Relaxed crystal structures

Pa3Si (Pm-3n), relaxed in r2SCAN:
{"group": "Pm-3n", "cell": {"a": 5.728}, "sites": [["Pa", "6c", 0.25, 0, 0.5], ["Si", "2a", 0, 0, 0]]}

Pa (Pm-3n), relaxed in r2SCAN:
{"group": "Pm-3n", "cell": {"a": 5.791}, "sites": [["Pa", "6c", 0.25, 0, 0.5], ["Pa", "2a", 0, 0, 0]]}

U3Si (P42/mmc), relaxed in r2SCAN:
{"group": "P4_2/mmc", "cell": {"a": 5.594, "c": 5.243}, "sites": [["U", "2e", 0, 0, 0.25], ["U", "4k", 0.279, 0.5, 0.5], ["Si", "2c", 0, 0.5, 0]]}

U3Si (P42/mmc), no spin, relaxed in r2SCAN:
{"group": "P4_2/mmc", "cell": {"a": 5.499, "c": 5.253}, "sites": [["U", "2e", 0, 0, 0.25], ["U", "4k", 0.2732, 0.5, 0.5], ["Si", "2c", 0, 0.5, 0]]}

U3Si (I4/mmm), relaxed in r2SCAN:
{"group": "I4/mmm", "cell": {"a": 5.993, "c": 8.478}, "sites": [["U", "4e", 0, 0, 0.2134], ["U", "8h", 0.2672, 0.2672, 0], ["Si", "4d", 0, 0.5, 0.25]]}

U3Si (I4/mmm), relaxed in PBEsol:
{"group": "I4/mmm", "cell": {"a": 5.927, "c": 8.376}, "sites": [["U", "4e", 0, 0, 0.2129], ["U", "8h", 0.2669, 0.2669, 0], ["Si", "4d", 0, 0.5, 0.25]]}

Np3Si (I4/mmm), relaxed in r2SCAN:
{"group": "I4/mmm", "cell": {"a": 6.153, "c": 8.956}, "sites": [["Np", "4e", 0, 0, 0.2233], ["Np", "8h", 0.2699, 0.2699, 0], ["Si", "4d", 0, 0.5, 0.25]]}

U3Si (P63/mmc), relaxed in r2SCAN:
{"group": "P6_3/mmc", "cell": {"a": 5.978, "c": 4.927}, "sites": [["U", "6h", 0.8258, 0.6516, 0.25], ["Si", "2c", "1/3", "2/3", 0.25]]}

U3Si (C2/m), relaxed in r2SCAN:
{"group": "C2/m", "cell": {"a": 9.228, "b": 4.502, "c": 4.051, "beta": 115.08}, "sites": [["U", "2a", 0, 0, 0], ["U", "4i", 0.2392, 0, 0.7521], ["Si", "2d", 0, 0.5, 0.5]]}

U3Si (Immm), no spin, relaxed in r2SCAN:
{"group": "Immm", "cell": {"a": 3.875, "b": 4.581, "c": 8.422}, "sites": [["U", "2a", 0, 0, 0], ["U", "4j", 0.5, 0, 0.2307], ["Si", "2c", 0.5, 0.5, 0]]}
